Relaxed surfaces of Te3Bi8 (R-3m)

Miller indices refer to the conventional cell with roughly a = 4.5 Å, c = 66.8 Å. A slab's termination, or an adsorbate's site, needn't be the most stable one. Unless it was free, the lattice is the bulk crystal's, which may come from another functional.

A (1 1 -2 12) slab (40 Bi and 15 Te atoms), relaxed in r2SCAN+D4 with the first 21 atoms held:
55
Lattice="7.752 0 0 2.584 24.1905 0 0 0 24.6197" pbc="T T F"
Bi 9.044 14.38 10.549
Te 6.46 2.583 10.668
Bi 5.168 20.687 10.652
Bi 2.584 9.682 11.086
Bi 6.46 15.896 11.153
Te 2.584 22.534 11.388
Bi 3.876 4.982 11.623
Bi 7.752 11.197 11.69
Bi 5.168 0.192 12.124
Te 3.876 18.295 12.108
Bi 1.292 6.499 12.227
Bi 5.168 13.552 12.628
Te 2.584 1.755 12.747
Bi 9.044 19.858 12.731
Bi 6.46 8.854 13.165
Bi 2.584 15.068 13.232
Te 6.46 21.706 13.467
Bi 7.752 4.154 13.702
Bi 3.876 10.369 13.769
Te 7.752 17.467 14.187
Bi 3.876 23.554 14.203
Te 7.739 0.02 7.32
Bi 3.813 6.397 7.749
Bi 9.044 12.771 7.981
Te 3.922 20.025 8.043
Bi 5.26 1.794 8.168
Bi 1.508 8.239 8.426
Bi 9.284 21.599 8.538
Bi 5.004 15.116 8.685
Bi 6.791 10.811 8.837
Te 2.802 3.726 8.921
Te 6.469 23.547 9.227
Bi 7.756 5.827 9.53
Bi 3.99 12.213 9.582
Bi 2.788 17.009 9.575
Bi 1.26 0.919 9.823
Te 7.696 19.18 10.061
Bi 5.235 7.357 10.203
Bi 5.125 5.384 14.496
Bi 9.04 12.676 14.679
Te 6.474 0.738 14.848
Bi 2.525 7.765 15.232
Bi 6.48 14.113 15.344
Bi 3.604 2.856 15.45
Bi 5.505 19.433 15.354
Te 2.645 20.631 15.619
Bi 7.476 9.179 15.997
Te 3.838 16.356 15.987
Bi 1.44 4.874 16.207
Bi 7.276 22.208 16.255
Bi 4.957 11.743 16.466
Bi 9.236 18.036 16.566
Bi 5.201 7.244 16.88
Te 5.148 24.1 16.87
Bi 2.728 13.732 17.096

A (2 1 -3 10) slab (64 Bi and 24 Te atoms), relaxed in r2SCAN+D4 with the first 32 atoms held:
88
Lattice="11.8413 0 0 1.6916 22.9979 0 0 0 25.9038" pbc="T T F"
Bi 8.458 5.489 10.908
Bi 4.229 11.466 11.109
Te 11.841 18.373 11.107
Bi 5.921 1.218 11.337
Bi 1.692 7.292 11.516
Bi 9.304 14.151 11.525
Bi 5.075 20.225 11.704
Te 10.996 3.07 11.934
Bi 6.766 9.976 11.932
Bi 2.537 15.953 12.132
Te 10.15 22.376 12.236
Bi 4.229 5.8 12.34
Bi 11.841 11.777 12.54
Te 7.612 18.684 12.539
Bi 1.692 1.529 12.768
Bi 9.304 7.603 12.947
Bi 5.075 14.462 12.956
Bi 12.687 20.536 13.136
Te 6.766 3.381 13.365
Bi 2.537 10.288 13.364
Bi 10.15 16.265 13.564
Te 5.921 22.687 13.668
Bi 11.841 6.111 13.771
Bi 7.612 12.088 13.972
Te 3.383 18.995 13.97
Bi 9.304 1.84 14.2
Bi 5.075 7.914 14.379
Bi 12.687 14.773 14.388
Bi 8.458 20.847 14.567
Te 2.537 3.692 14.797
Bi 10.15 10.599 14.795
Bi 5.921 16.576 14.996
Bi 2.244 11.759 6.823
Te 11.731 2.197 7.639
Bi 11.147 12.072 7.654
Bi 6.082 19.162 7.799
Bi 3.333 14.359 7.925
Bi 3.643 5.071 8.04
Te 10.986 21.47 7.997
Te 8.522 17.742 8.334
Bi 2.232 0.746 8.433
Bi 7.689 7.422 8.49
Bi 5.854 13.137 8.915
Bi 13.282 19.938 8.966
Te 7.466 2.434 9.072
Bi 2.68 9.719 9.128
Bi 11.059 14.779 9.076
Te 6.762 21.614 9.214
Bi 10.663 6.967 9.313
Bi 8.196 10.362 9.311
Bi 0.996 4.896 9.595
Bi 9.921 1.003 9.734
Bi 4.824 7.331 9.682
Te 4.237 18.015 9.78
Bi 11.227 10.095 10.06
Bi 9.308 20 10.149
Te 3.446 2.813 10.252
Bi 1.702 13.686 10.399
Bi 6.714 15.537 10.604
Te 2.495 22.079 10.789
Te 1.734 22.983 15.115
Bi 7.665 6.528 15.299
Bi 0.836 8.379 15.505
Te 10.933 19.252 15.652
Bi 5.071 2.065 15.755
Bi 3.152 11.97 15.844
Te 10.142 4.049 16.124
Bi 9.555 14.733 16.222
Bi 4.458 21.061 16.169
Bi 1.541 17.169 16.309
Bi 6.183 11.703 16.593
Bi 3.715 15.098 16.591
Te 7.617 0.451 16.69
Bi 3.32 7.286 16.828
Bi 11.699 12.345 16.776
Te 6.912 19.63 16.832
Bi 1.097 2.127 16.938
Bi 8.525 8.927 16.989
Bi 6.69 14.643 17.414
Bi 12.147 21.318 17.471
Te 5.857 4.322 17.57
Te 3.393 0.595 17.907
Bi 10.736 16.993 17.863
Bi 11.046 7.706 17.979
Bi 8.297 2.903 18.105
Bi 3.232 9.992 18.25
Te 2.648 19.868 18.264
Bi 12.135 10.306 19.081

A (1 2 -3 14) slab (64 Bi and 24 Te atoms), relaxed in r2SCAN+D4:
88
Lattice="11.8413 0 0 0 23.4903 0 0 0 25.6799" pbc="T T F"
Bi 10.436 5.812 7.375
Bi 6.593 10.192 7.449
Bi 4.24 11.99 7.672
Te 1.674 14.705 7.698
Bi 11.001 16.226 7.907
Te 8.554 18.578 8.237
Bi 1.08 1.36 8.373
Bi 5.854 20.392 8.44
Te 3.55 22.421 8.441
Bi 7.643 5.518 8.664
Bi 10.468 3.104 8.835
Bi 5.319 7.56 8.759
Bi 2.407 9.878 8.9
Bi 11.815 11.69 9.128
Te 9.274 14.289 9.194
Te 11.272 22.397 9.337
Bi 6.919 16.28 9.383
Bi 0.585 6.771 9.621
Te 4.297 18.209 9.552
Bi 1.664 20.525 9.626
Bi 3.264 5.295 9.695
Bi 8.348 1.067 9.901
Bi 5.912 2.856 10.11
Bi 10.135 9.376 10.249
Bi 7.576 11.046 10.175
Te 5.021 13.565 10.204
Bi 2.482 15.178 10.426
Te 11.825 17.443 10.631
Bi 9.571 19.805 10.721
Te 6.915 21.397 11.026
Bi 4.343 0.502 11.138
Bi 1.891 2.285 11.125
Bi 11.02 4.662 11.395
Bi 8.489 6.316 11.433
Bi 5.874 8.863 11.537
Bi 3.364 10.577 11.68
Te 0.706 13.052 11.702
Bi 10.222 15.16 12.069
Te 7.62 17.054 12.158
Bi 5.027 19.218 12.44
Te 2.541 20.995 12.479
Bi 0.131 0.146 12.554
Bi 9.421 1.824 12.657
Bi 4.24 6.042 12.749
Bi 6.756 4.231 12.931
Bi 1.574 8.449 13.023
Bi 10.864 10.127 13.126
Te 8.454 12.769 13.201
Bi 5.968 14.545 13.239
Te 3.375 16.71 13.522
Bi 0.774 18.604 13.611
Te 10.29 20.711 13.978
Bi 7.632 23.186 14
Bi 5.121 1.41 14.143
Bi 2.506 3.957 14.247
Bi 11.817 5.611 14.285
Bi 6.653 9.771 14.542
Bi 9.104 7.988 14.554
Te 4.08 12.366 14.654
Bi 1.425 13.958 14.959
Te 11.012 16.32 15.049
Bi 8.514 18.585 15.254
Bi 0.86 0.897 15.431
Te 5.975 20.198 15.476
Bi 3.419 22.717 15.505
Bi 5.083 7.417 15.57
Bi 2.648 9.206 15.779
Bi 7.731 4.978 15.985
Bi 10.411 3.502 16.059
Bi 9.332 13.239 16.054
Te 6.699 15.554 16.127
Te 11.565 11.366 16.343
Bi 4.077 17.483 16.297
Te 1.721 19.474 16.486
Bi 11.021 22.074 16.552
Bi 8.588 0.395 16.78
Bi 0.527 7.169 16.845
Bi 5.676 2.713 16.921
Bi 3.352 4.755 17.016
Te 7.446 11.343 17.239
Bi 5.142 13.372 17.24
Bi 9.916 8.913 17.307
Te 2.441 15.186 17.443
Bi 11.836 17.538 17.773
Te 9.322 19.058 17.982
Bi 6.755 21.773 18.008
Bi 4.403 0.081 18.231
Bi 0.559 4.461 18.305

A (1 2 -3 14) slab (64 Bi and 24 Te atoms), relaxed in r2SCAN+D4:
88
Lattice="11.8413 0 0 0 23.4903 0 0 0 25.6799" pbc="T T F"
Bi 10.421 5.796 7.37
Bi 6.518 10.135 7.474
Bi 4.191 12 7.659
Te 1.662 14.703 7.72
Bi 10.999 16.233 7.904
Te 8.519 18.581 8.168
Bi 5.787 20.332 8.335
Bi 1.056 1.332 8.381
Te 3.488 22.379 8.356
Bi 7.629 5.508 8.653
Bi 10.451 3.087 8.836
Bi 5.324 7.557 8.863
Bi 2.418 9.926 8.974
Bi 11.825 11.737 9.154
Te 9.267 14.308 9.189
Bi 6.893 16.287 9.313
Te 11.223 22.326 9.349
Te 4.27 18.177 9.501
Bi 0.548 6.761 9.624
Bi 1.654 20.469 9.598
Bi 3.246 5.303 9.659
Bi 8.336 1.046 9.862
Bi 5.909 2.844 10.12
Bi 7.538 11.048 10.183
Te 5.009 13.587 10.2
Bi 10.134 9.421 10.252
Bi 2.482 15.22 10.448
Te 11.811 17.467 10.629
Bi 9.498 19.819 10.672
Te 6.85 21.37 10.956
Bi 4.316 0.471 11.07
Bi 1.857 2.233 11.141
Bi 11.007 4.662 11.392
Bi 8.475 6.315 11.424
Bi 5.871 8.916 11.639
Te 0.711 13.104 11.734
Bi 3.378 10.66 11.761
Bi 10.202 15.177 12.075
Te 7.592 17.068 12.118
Bi 5.049 19.187 12.435
Te 2.545 20.957 12.441
Bi 0.11 0.101 12.556
Bi 9.387 1.771 12.632
Bi 4.229 6.032 12.739
Bi 6.767 4.241 12.941
Bi 1.609 8.502 13.048
Bi 10.885 10.172 13.124
Te 8.451 12.806 13.239
Bi 5.946 14.576 13.245
Te 3.403 16.695 13.562
Bi 0.793 18.586 13.604
Te 10.285 20.66 13.946
Bi 7.618 23.104 13.919
Bi 5.124 1.357 14.041
Bi 2.52 3.958 14.256
Bi 11.83 5.611 14.288
Bi 9.139 8.04 14.538
Bi 6.68 9.802 14.61
Te 4.145 12.394 14.724
Bi 1.497 13.944 15.008
Te 11.025 16.297 15.051
Bi 8.513 18.543 15.232
Bi 0.862 0.852 15.428
Te 5.987 20.177 15.48
Bi 3.457 22.715 15.497
Bi 5.087 7.429 15.56
Bi 2.66 9.227 15.818
Bi 7.75 4.97 16.02
Bi 10.447 3.512 16.056
Bi 9.342 13.294 16.082
Te 6.725 15.586 16.179
Te 11.614 11.437 16.331
Bi 4.103 17.477 16.367
Te 1.729 19.455 16.49
Bi 11.012 22.026 16.526
Bi 8.578 0.347 16.706
Bi 5.671 2.716 16.817
Bi 0.545 7.186 16.844
Bi 3.367 4.765 17.027
Bi 9.939 8.941 17.299
Te 7.507 11.384 17.323
Bi 5.209 13.432 17.345
Te 2.477 15.183 17.512
Bi 11.838 17.53 17.776
Te 9.333 19.06 17.96
Bi 6.805 21.763 18.021
Bi 4.477 0.138 18.205
Bi 0.575 4.477 18.31

A (1 2 -3 14) slab (96 Bi and 36 Te atoms), relaxed in r2SCAN+D4:
132
Lattice="11.8413 0 0 0 23.4903 0 0 0 31.2862" pbc="T T F"
Bi 10.569 5.86 7.496
Bi 6.587 10.159 7.706
Te 1.641 14.719 7.74
Bi 4.265 12.079 7.799
Bi 10.979 16.234 7.92
Te 8.483 18.549 7.933
Te 3.408 22.307 8.112
Bi 1.021 1.28 8.342
Bi 5.812 20.447 8.269
Bi 7.748 5.589 8.686
Bi 10.588 3.188 9.031
Bi 2.453 9.993 9.066
Bi 6.898 16.256 9.11
Bi 5.48 7.645 9.162
Bi 0.011 11.786 9.192
Te 9.227 14.276 9.192
Te 4.248 18.179 9.208
Te 11.167 22.264 9.277
Bi 1.635 20.426 9.435
Bi 8.433 1.146 9.813
Bi 3.203 5.304 9.764
Bi 5.877 2.742 9.856
Bi 0.515 6.821 9.859
Te 5.024 13.674 10.239
Bi 10.146 9.516 10.356
Bi 7.546 11.118 10.428
Bi 2.495 15.339 10.458
Bi 9.445 19.762 10.53
Te 11.792 17.488 10.596
Te 6.835 21.382 10.869
Bi 4.311 0.454 11.087
Bi 1.812 2.176 11.106
Bi 8.399 6.378 11.501
Bi 10.985 4.792 11.718
Te 0.747 13.216 11.81
Bi 3.351 10.779 11.865
Bi 5.863 9.036 11.97
Te 7.595 17.12 11.961
Bi 10.148 15.171 12.101
Bi 5.013 19.109 12.179
Te 2.497 20.913 12.278
Bi 0.045 0.049 12.519
Bi 6.546 4.2 12.589
Bi 4.039 5.982 12.61
Bi 9.375 1.796 12.702
Bi 1.631 8.58 13.095
Bi 10.947 10.297 13.175
Bi 5.958 14.657 13.387
Te 8.453 12.928 13.457
Te 3.389 16.71 13.543
Bi 0.778 18.651 13.568
Te 10.173 20.513 13.655
Bi 5.046 1.27 13.973
Bi 7.6 23.106 13.953
Bi 2.448 3.877 14.273
Bi 0.039 5.67 14.572
Bi 9.245 8.171 14.553
Bi 6.814 9.952 14.835
Te 4.24 12.525 14.821
Bi 1.737 14.208 14.896
Bi 8.459 18.31 14.949
Te 11.012 16.27 15.047
Te 5.906 20.016 15.017
Bi 0.87 0.861 15.347
Bi 3.391 22.627 15.392
Bi 7.611 5.082 15.579
Bi 10.151 3.485 15.707
Bi 5.051 7.707 15.94
Bi 2.53 9.431 15.894
Te 6.75 15.788 16.239
Te 0.015 12.041 16.269
Bi 9.303 13.748 16.337
Bi 4.184 17.85 16.391
Te 1.68 19.533 16.465
Bi 10.948 22.106 16.452
Bi 8.517 0.397 16.733
Bi 5.881 2.897 16.714
Bi 3.473 4.691 17.013
Bi 0.875 7.298 17.313
Bi 10.162 8.952 17.333
Te 7.589 11.545 17.631
Bi 5.143 13.407 17.718
Te 2.532 15.347 17.743
Te 9.309 19.13 17.829
Bi 11.804 17.401 17.899
Bi 6.815 21.761 18.111
Bi 4.29 23.477 18.191
Bi 8.387 6.772 18.585
Bi 1.882 2.585 18.676
Bi 11.216 4.368 18.697
Bi 5.876 8.519 18.768
Te 3.424 11.145 19.008
Bi 0.908 12.949 19.107
Bi 7.614 16.887 19.185
Te 10.167 14.937 19.325
Bi 0.058 23.022 19.316
Bi 2.57 21.279 19.421
Te 5.173 18.842 19.476
Bi 6.777 3.775 19.568
Bi 9.363 2.189 19.786
Bi 4.109 6.391 20.18
Bi 1.61 8.114 20.199
Te 10.927 10.676 20.417
Te 5.97 14.57 20.69
Bi 8.316 12.296 20.756
Bi 3.426 16.719 20.828
Bi 10.216 20.939 20.858
Bi 7.616 22.542 20.93
Te 0.896 18.384 21.047
Bi 5.405 1.746 21.427
Bi 0.044 5.825 21.43
Bi 2.717 3.263 21.522
Bi 9.329 7.421 21.473
Bi 4.286 11.632 21.851
Te 6.595 9.793 22.009
Bi 0.441 0.923 22.124
Te 1.672 13.878 22.078
Te 8.535 17.782 22.094
Bi 5.91 20.272 22.094
Bi 10.864 15.802 22.176
Bi 3.468 22.065 22.22
Bi 7.174 5.38 22.255
Bi 10.013 2.979 22.6
Bi 4.899 7.288 22.944
Bi 0.109 11.611 23.017
Te 2.513 9.751 23.174
Te 9.279 13.509 23.354
Bi 6.783 15.824 23.366
Te 4.279 17.339 23.546
Bi 1.656 19.979 23.487
Bi 11.175 21.899 23.58
Bi 7.193 2.707 23.79

A (12-35) slab (64 Bi and 24 Te atoms), relaxed in r2SCAN+D4 with the first 36 atoms held:
88
Lattice="11.8413 0 0 -0.8458 22.6057 0 0 0 27.3611" pbc="T T F"
Bi 10.15 5.268 11.393
Bi 5.075 15.281 11.498
Te 0.846 2.648 11.599
Bi 7.612 13.605 11.807
Bi 3.383 0.923 11.903
Bi 10.15 11.032 12.019
Te 5.075 21.498 12.174
Bi 0.846 9.358 12.328
Bi 7.612 19.468 12.444
Bi 3.383 6.785 12.54
Te 10.15 17.742 12.748
Bi 5.921 5.11 12.849
Bi 0.846 15.123 12.955
Te 8.458 2.49 13.056
Bi 3.383 13.447 13.264
Bi 10.996 0.764 13.359
Bi 5.921 10.874 13.475
Te 0.846 21.34 13.63
Bi 8.458 9.2 13.785
Bi 3.383 19.31 13.901
Bi 10.996 6.627 13.996
Te 5.921 17.584 14.204
Bi 1.692 4.951 14.305
Bi 8.458 14.964 14.411
Te 4.229 2.332 14.512
Bi 10.996 13.289 14.72
Bi 6.766 0.606 14.816
Bi 1.692 10.716 14.932
Te 8.458 21.182 15.086
Bi 4.229 9.042 15.241
Bi 10.996 19.151 15.357
Bi 6.766 6.469 15.453
Te 1.692 17.426 15.661
Bi 9.304 4.793 15.762
Bi 4.229 14.806 15.867
Te 0 2.174 15.968
Te 1.574 3.186 7.314
Bi 3.984 1.49 7.744
Te 5.897 22.041 7.817
Bi 8.43 19.859 8.223
Te 10.849 18.107 8.481
Te 9.278 3.066 8.709
Bi 1.752 15.747 8.876
Bi 11.742 1.489 8.954
Te 1.685 21.96 9.182
Bi 3.788 13.579 9.334
Bi 6.833 11.522 9.392
Bi 4.328 20.1 9.45
Bi 9.009 9.553 9.604
Te 6.62 18.112 9.674
Bi 0.139 7.28 9.976
Te 5.082 2.862 10.097
Bi 2.292 5.237 10.149
Bi 2.342 10.91 10.077
Bi 7.653 1.102 10.208
Bi -0.123 13.909 10.358
Bi 9.345 15.828 10.37
Te 9.233 21.527 10.637
Bi 4.993 9.611 10.812
Bi 0.042 19.518 10.866
Te 2.504 17.757 11.076
Bi 7.791 7.216 11.409
Bi 6.727 13.142 16.144
Bi 2.444 0.181 16.318
Te 4.158 20.907 16.514
Bi 9.277 10.491 16.692
Bi 0.023 8.921 16.805
Bi 6.834 18.663 16.851
Bi 2.587 6.265 17.024
Bi 5.16 4.652 17.239
Te 9.201 16.911 17.186
Bi 2.448 12.602 17.339
Bi 0.017 14.386 17.426
Te 7.672 2.001 17.56
Bi 10.203 0.469 17.692
Te -0.036 20.778 17.813
Bi 5.182 10.212 17.943
Bi 2.682 18.885 18.069
Bi 0.977 4.077 18.398
Bi 10.427 5.898 18.363
Te 5.046 17.12 18.542
Bi 7.77 14.614 18.595
Bi 7.768 8.927 18.878
Bi 9.981 12.565 18.932
Bi 1.192 10.35 19.207
Bi 3.341 8.345 19.419
Bi 6.46 6.178 19.498
Bi 8.521 3.993 19.691

A (12-35) slab (96 Bi and 36 Te atoms), relaxed in r2SCAN+D4 with the first 36 atoms held:
132
Lattice="11.8413 0 0 -0.8458 22.6057 0 0 0 33.1868" pbc="T T F"
Bi 1.692 4.951 14.305
Bi 8.458 14.964 14.411
Te 4.229 2.332 14.512
Bi 10.996 13.289 14.72
Bi 6.766 0.606 14.816
Bi 1.692 10.716 14.932
Te 8.458 21.182 15.086
Bi 4.229 9.042 15.241
Bi 10.996 19.151 15.357
Bi 6.766 6.469 15.453
Te 1.692 17.426 15.661
Bi 9.304 4.793 15.762
Bi 4.229 14.806 15.867
Te 0 2.174 15.968
Bi 6.766 13.13 16.176
Bi 2.537 0.448 16.272
Bi 9.304 10.557 16.388
Te 4.229 21.023 16.543
Bi 0 8.884 16.697
Bi 6.766 18.993 16.813
Bi 2.537 6.311 16.909
Te 9.304 17.267 17.117
Bi 5.075 4.635 17.218
Bi 0 14.648 17.324
Te 7.612 2.015 17.425
Bi 2.537 12.972 17.633
Bi 10.15 0.29 17.729
Bi 5.075 10.399 17.845
Te 0 20.865 17.999
Bi 7.612 8.725 18.154
Bi 2.537 18.835 18.27
Bi 10.15 6.153 18.366
Te 5.075 17.109 18.574
Bi 0.846 4.477 18.675
Bi 7.612 14.49 18.78
Te 3.383 1.857 18.881
Te 1.57 3.187 7.279
Bi 3.954 1.485 7.784
Te 5.89 22.096 7.772
Bi 8.435 19.832 8.132
Te 10.927 18.295 8.294
Te 9.228 3.099 8.713
Bi 1.77 15.761 8.862
Bi 11.726 1.598 9.012
Te 1.66 21.971 9.199
Bi 6.926 11.489 9.34
Bi 3.86 13.596 9.271
Bi 4.35 20.156 9.421
Te 6.706 18.153 9.732
Bi 0.109 7.276 9.845
Bi 8.952 9.366 9.841
Bi 2.425 10.941 9.917
Te 5.077 2.86 10.138
Bi 9.331 15.682 10.121
Bi 7.651 1.1 10.204
Bi 2.286 5.275 10.186
Bi -0.046 13.942 10.447
Bi 7.46 6.75 10.58
Te 9.253 21.585 10.645
Bi 5.065 9.667 10.789
Bi -0.058 19.409 10.863
Te 2.479 17.75 11.006
Bi 10.114 5.429 11.329
Te 0.846 2.844 11.606
Bi 5.03 15.166 11.554
Bi 7.658 13.619 11.713
Bi 3.31 0.901 11.88
Bi 10.165 11 12.073
Te 4.984 21.428 12.051
Bi 0.937 9.431 12.167
Bi 7.63 19.505 12.414
Te 10.016 17.524 12.51
Bi 3.407 6.802 12.589
Bi 5.997 5.237 12.801
Te 8.436 2.46 13.109
Bi 0.896 15.18 13.076
Bi 10.892 0.7 13.335
Bi 3.354 13.37 13.336
Bi 5.912 10.906 13.503
Te 0.851 21.388 13.593
Bi 8.421 9.18 13.773
Bi 3.379 19.344 13.934
Bi 11.013 6.675 14.053
Te 5.907 17.634 14.243
Bi 10.132 12.829 19.09
Bi 5.883 0.07 19.165
Bi 0.915 10.225 19.321
Bi 3.373 8.509 19.481
Te 7.632 20.746 19.613
Bi 10.167 18.698 19.749
Bi 5.99 6.006 19.787
Bi 8.451 4.246 19.933
Te 0.818 16.875 20.013
Bi 3.428 14.348 20.215
Te 11.005 1.653 20.393
Bi 5.901 12.591 20.451
Bi 1.681 0.067 20.557
Bi 8.614 10.084 20.764
Bi 11.12 8.327 21.075
Te 3.442 20.718 21.114
Bi 1.796 5.829 21.241
Bi 4.286 4.068 21.441
Te 8.395 16.776 21.433
Bi 5.805 18.481 21.387
Bi 10.95 14.075 21.813
Bi 1.684 12.483 21.924
Te 6.93 1.636 21.952
Bi 8.446 22.079 22.194
Bi 4.197 9.735 22.33
Te 10.986 20.226 22.528
Bi 6.852 8.263 22.557
Bi 9.371 5.488 22.689
Bi 1.75 17.917 22.683
Bi 0.165 3.955 22.967
Bi 6.754 13.682 23.197
Te 4.127 16.224 23.182
Bi 9.214 11.933 23.3
Te 2.645 1.457 23.375
Bi 4.303 22.48 23.5
Bi 0.109 9.508 23.798
Bi 9.397 18.182 23.85
Te 6.777 20.145 23.806
Bi 5.299 5.282 24.054
Bi 7.718 3.474 24.285
Te -0.063 16.338 24.264
Bi 2.677 13.824 24.458
Bi 2.747 8.208 24.597
Bi 4.9 11.83 24.656
Bi 7.929 9.613 25.04
Bi 10.052 7.537 25.075
Bi 1.397 5.5 25.28
Bi 3.51 3.381 25.545

A (12-35) slab (96 Bi and 36 Te atoms), relaxed in r2SCAN+D4 with the first 36 atoms held:
132
Lattice="11.8413 0 0 -0.8458 22.6057 0 0 0 33.1868" pbc="T T F"
Bi 1.692 4.951 14.305
Bi 8.458 14.964 14.411
Te 4.229 2.332 14.512
Bi 10.996 13.289 14.72
Bi 6.766 0.606 14.816
Bi 1.692 10.716 14.932
Te 8.458 21.182 15.086
Bi 4.229 9.042 15.241
Bi 10.996 19.151 15.357
Bi 6.766 6.469 15.453
Te 1.692 17.426 15.661
Bi 9.304 4.793 15.762
Bi 4.229 14.806 15.867
Te 0 2.174 15.968
Bi 6.766 13.13 16.176
Bi 2.537 0.448 16.272
Bi 9.304 10.557 16.388
Te 4.229 21.023 16.543
Bi 0 8.884 16.697
Bi 6.766 18.993 16.813
Bi 2.537 6.311 16.909
Te 9.304 17.267 17.117
Bi 5.075 4.635 17.218
Bi 0 14.648 17.324
Te 7.612 2.015 17.425
Bi 2.537 12.972 17.633
Bi 10.15 0.29 17.729
Bi 5.075 10.399 17.845
Te 0 20.865 17.999
Bi 7.612 8.725 18.154
Bi 2.537 18.835 18.27
Bi 10.15 6.153 18.366
Te 5.075 17.109 18.574
Bi 0.846 4.477 18.675
Bi 7.612 14.49 18.78
Te 3.383 1.857 18.881
Te 1.558 3.212 7.294
Bi 3.937 1.51 7.793
Te 5.873 22.112 7.771
Bi 8.421 19.895 8.177
Te 10.912 18.325 8.296
Te 9.221 3.099 8.701
Bi 1.746 15.783 8.869
Bi 11.726 1.62 9.039
Bi 3.85 13.637 9.249
Te 1.652 21.988 9.186
Bi 6.951 11.526 9.429
Bi 4.338 20.17 9.424
Te 6.685 18.173 9.728
Bi 8.968 9.376 9.815
Bi 0.141 7.312 9.858
Bi 2.442 10.969 9.927
Bi 2.391 5.379 10.092
Bi 9.337 15.718 10.087
Bi 7.643 1.12 10.214
Te 5.056 2.87 10.171
Bi -0.067 13.956 10.441
Bi 7.486 6.752 10.558
Te 9.246 21.601 10.653
Bi 5.061 9.661 10.808
Bi -0.07 19.426 10.873
Te 2.474 17.772 11.016
Bi 10.139 5.439 11.325
Bi 4.999 15.213 11.538
Te 0.884 2.899 11.588
Bi 7.647 13.7 11.698
Bi 3.29 0.919 11.887
Bi 10.143 10.999 12.071
Te 4.977 21.439 12.059
Bi 0.934 9.463 12.164
Bi 7.613 19.518 12.445
Te 10.011 17.548 12.52
Bi 3.399 6.811 12.591
Bi 6.001 5.268 12.795
Te 8.441 2.475 13.087
Bi 0.885 15.185 13.073
Bi 10.936 0.79 13.319
Bi 3.354 13.388 13.32
Bi 5.909 10.908 13.5
Te 0.83 21.373 13.6
Bi 8.421 9.177 13.793
Bi 3.366 19.35 13.938
Bi 11.01 6.674 14.049
Te 5.901 17.637 14.233
Bi 10.113 12.775 19.009
Bi 5.889 0.077 19.162
Bi 0.886 10.228 19.317
Bi 3.36 8.523 19.484
Te 7.628 20.752 19.624
Bi 10.174 18.699 19.749
Bi 5.961 5.985 19.799
Bi 8.454 4.271 19.978
Te 0.832 16.883 19.99
Bi 3.426 14.317 20.233
Te 10.999 1.654 20.394
Bi 5.934 12.587 20.504
Bi 1.671 0.062 20.57
Bi 8.524 10.09 20.734
Bi 11.034 8.345 21.018
Te 3.425 20.698 21.104
Bi 1.761 5.839 21.247
Te 8.396 16.763 21.432
Bi 5.829 18.506 21.392
Bi 4.246 4.071 21.458
Bi 10.9 13.981 21.714
Te 6.906 1.626 21.937
Bi 1.675 12.444 21.916
Bi 8.437 22.109 22.207
Bi 4.161 9.739 22.311
Bi 6.813 8.252 22.457
Te 10.969 20.228 22.508
Bi 9.352 5.503 22.736
Bi 1.705 17.935 22.676
Bi 0.138 3.958 22.976
Bi 6.765 13.756 23.228
Te 4.147 16.331 23.161
Te 2.622 1.445 23.376
Bi 4.286 22.462 23.491
Bi 0.051 9.517 23.741
Bi 9.404 18.146 23.847
Te 6.768 20.153 23.813
Bi 9.426 12.443 23.946
Bi 5.272 5.283 24.062
Bi 7.687 3.47 24.289
Te -0.081 16.325 24.278
Bi 2.709 13.872 24.382
Bi 2.693 8.234 24.578
Bi 4.898 11.866 24.642
Bi 7.993 9.808 24.752
Bi 10.002 7.634 25.097
Bi 1.366 5.524 25.271
Bi 3.471 3.395 25.548

A (01-11) slab (64 Bi and 24 Te atoms), relaxed in r2SCAN+D4 with the first 46 atoms held:
88
Lattice="4.4756 0 0 -2.2378 67.5318 0 0 0 28.227" pbc="T T F"
Bi 2.238 55.055 11.487
Bi 0 34.172 11.581
Bi 2.238 14.192 11.726
Bi 2.238 60.843 11.82
Te 0 40.91 11.968
Bi 2.238 20.08 12.065
Te 2.238 67.087 12.179
Bi 0 46.562 12.293
Te 2.238 25.732 12.389
Bi 0 5.799 12.538
Bi 0 52.45 12.631
Bi 2.238 32.47 12.777
Bi 0 11.587 12.87
Bi 0 59.139 13.016
Bi 2.238 38.259 13.11
Te 0 18.326 13.258
Bi 0 65.027 13.354
Te 2.238 44.502 13.469
Bi 0 23.977 13.583
Te 2.238 3.147 13.679
Bi 2.238 50.746 13.828
Bi 0 29.865 13.921
Bi 2.238 9.885 14.067
Bi 2.238 56.534 14.16
Bi 0 36.554 14.306
Bi 2.238 15.674 14.399
Te 2.238 63.273 14.548
Bi 0 42.442 14.644
Te 2.238 21.917 14.758
Bi 0 1.393 14.873
Te 0 48.094 14.969
Bi 2.238 28.161 15.117
Bi 0 7.28 15.211
Bi 0 54.832 15.357
Bi 2.238 33.95 15.45
Bi 0 13.97 15.596
Bi 0 60.621 15.689
Te 2.238 40.688 15.838
Bi 0 19.857 15.934
Te 0 66.864 16.048
Bi 2.238 46.34 16.162
Te 0 25.509 16.259
Bi 2.238 5.576 16.407
Bi 2.238 52.227 16.501
Bi 0 32.247 16.646
Bi 2.238 11.365 16.74
Te 0 48.763 7.426
Bi 2.238 35.092 7.765
Bi 2.238 47.147 8.51
Bi 0 33.273 8.634
Te 0 26.053 8.655
Bi 2.238 53.282 8.86
Bi 2.238 12.351 9.113
Bi 0 39.171 9.492
Bi 2.238 24.411 9.716
Bi 0 51.4 9.717
Te 0 44.811 9.769
Bi 0 10.524 9.995
Te 0 3.715 10.137
Bi 2.238 30.549 10.248
Bi 2.238 37.182 10.216
Bi 0 56.938 10.554
Bi 2.238 42.823 10.83
Bi 2.238 1.847 10.981
Bi 0 16.185 10.959
Bi 0 28.652 11.044
Te 0 22.174 11.131
Te 2.238 48.431 11.228
Bi 2.238 7.715 11.624
Bi 2.238 58.736 16.626
Te 2.238 17.954 16.955
Te 0 44.245 17.069
Bi 0 37.694 17.189
Bi 0 50.248 17.234
Bi 2.238 64.565 17.251
Bi 2.238 23.597 17.406
Bi 0 9.473 17.649
Bi 2.238 29.272 17.907
Bi 2.238 35.818 18.032
Te 0 62.714 18.097
Te 0 21.597 18.435
Bi 0 15.009 18.488
Bi 2.238 41.991 18.515
Bi 0 27.323 18.647
Bi 2.238 13.125 19.357
Te 0 40.344 19.549
Bi 2.238 19.235 19.694
Te 0 17.627 20.769
